Relaxed crystal structures

Sc3Ni2Ga9 (Immm), relaxed in r2SCAN+rVV10:
{"group": "Immm", "cell": {"a": 3.975, "b": 9.537, "c": 11.65}, "sites": [["Sc", "2a", 0, 0, 0], ["Sc", "4i", 0, 0, 0.3137], ["Ni", "4h", 0, 0.201, 0.5], ["Ga", "2d", 0.5, 0, 0.5], ["Ga", "8l", 0, 0.2855, 0.1301], ["Ga", "8l", 0, 0.3715, 0.3449]]}

LaRuGa3 (I4mm), relaxed in r2SCAN+rVV10:
{"group": "I4mm", "cell": {"a": 4.263, "c": 10.745}, "sites": [["La", "2a", 0, 0, 0], ["Ru", "2a", 0, 0, 0.6283], ["Ga", "2a", 0, 0, 0.4009], ["Ga", "4b", 0, 0.5, 0.2491]]}

BaIrGa3 (Imma), relaxed in r2SCAN+rVV10:
{"group": "Imma", "cell": {"a": 6.223, "b": 9.673, "c": 7.28}, "sites": [["Ba", "4e", 0, 0.25, 0.4027], ["Ir", "4a", 0, 0, 0], ["Ga", "4e", 0, 0.25, 0.9187], ["Ga", "8g", 0.25, 0.5535, 0.25]]}

BaIrGa3 (I4mm), relaxed in r2SCAN+rVV10:
{"group": "I4mm", "cell": {"a": 4.494, "c": 10.563}, "sites": [["Ba", "2a", 0, 0, 0], ["Ir", "2a", 0, 0, 0.6334], ["Ga", "2a", 0, 0, 0.3983], ["Ga", "4b", 0, 0.5, 0.2433]]}

HfVGa (I4/mmm), relaxed in r2SCAN+rVV10:
{"group": "I4/mmm", "cell": {"a": 3.71, "c": 14.589}, "sites": [["Hf", "4e", 0, 0, 0.178], ["V", "4c", 0, 0.5, 0], ["Ga", "4e", 0, 0, 0.3717]]}

HfVGa (Imma), relaxed in r2SCAN+rVV10:
{"group": "Imma", "cell": {"a": 5.239, "b": 5.136, "c": 7.442}, "sites": [["Hf", "4e", 0, 0.25, 0.6354], ["V", "4a", 0, 0, 0], ["Ga", "4c", 0.25, 0.25, 0.25]]}

HfVGa (I4/mmm), relaxed in PBEsol:
{"group": "I4/mmm", "cell": {"a": 3.667, "c": 14.579}, "sites": [["Hf", "4e", 0, 0, 0.179], ["V", "4c", 0, 0.5, 0], ["Ga", "4e", 0, 0, 0.3731]]}
